Computed properties of Cs2Ag2ZrS4 (C222)

This crystal was built from K2Ag2ZrS4 (C222; itself a constructed crystal) by replacing K by Cs.

Our DFT code relaxed the cell in r2SCAN, with our DFT code's soft PAW datasets, plane waves to 500 eV, Gaussian smearing of 0.02 eV. That geometry also served for the hybrid HSE06 (our DFT code) and the hybrid DD-r2SCANH+SOC (our DFT code). A copy was also relaxed with PBEsol (our DFT code).

Computing times, on virtual CPUs of a shared AMD EPYC server
Method | k-points | One run
r2SCAN (our DFT code) | 5×5×4 | 64 s on 1 CPU
PBEsol (our DFT code) | 5×5×4 | 39 s on 1 CPU
rSCAN (GPAW) | 5×5×4 | not given
HSE06 (our DFT code) | 3×3×3 | 67 s on 1 CPU
DD-r2SCANH+SOC (our DFT code) | 3×3×3 | 2.6 min on 6 CPUs
One run is the wall time to compute the 9-atom cell from scratch, at fixed geometry with those k-points, plus any analysis of its bands, orbitals and charges, which differs between methods. One run of DD-r2SCANH+SOC (our DFT code) leaves out the run for its permittivity.

The formation energy's elemental references include the S8 molecule. DD-r2SCANH is a dielectric-dependent global hybrid on r2SCAN, whose share of exact exchange is 1/ε∞. By the cell's electronic permittivity in r2SCAN, 1/ε∞ is 23.0%.

data_Cs2Ag2ZrS4
_symmetry_space_group_name_H-M 'C222'
_symmetry_Int_Tables_number 21
_cell_length_a 6.163
_cell_length_b 14.041
_cell_length_c 6.148
_cell_angle_alpha 90
_cell_angle_beta 90
_cell_angle_gamma 90
loop_
_atom_site_label
_atom_site_fract_x
_atom_site_fract_y
_atom_site_fract_z
S1 0.2269 0.6007 0.226
Cs1 0.25 0.25 0.2706
Zr1 0 0.5 0
Ag1 0 0 0
Ag2 0 0.5 0.5

At 0 K, r2SCAN finds no imaginary vibration at the zone centre.

Band gap (eV): r2SCAN gives 2.55, HSE06 gives 3.09, PBEsol gives 2.13, DD-r2SCANH+SOC gives 3.88
Formation energy (eV/atom): r2SCAN gives −1.257, PBEsol gives −1.090
Volume per atom (Å³): r2SCAN gives 29.55, PBEsol gives 27.90
Mean static permittivity: r2SCAN gives 8.6, PBEsol gives 9.3
Bulk modulus (GPa): PBEsol gives 27
Harmonic-mean hole mass (m_e): r2SCAN gives 0.92, PBEsol gives 0.88
Long-wavelength refractive index: r2SCAN gives 2.08, PBEsol gives 2.24
Shear modulus (GPa): PBEsol gives 16
Debye temperature from elasticity (K): PBEsol gives 200

In r2SCAN the gap is indirect; the valence edge is mainly S p and Ag d.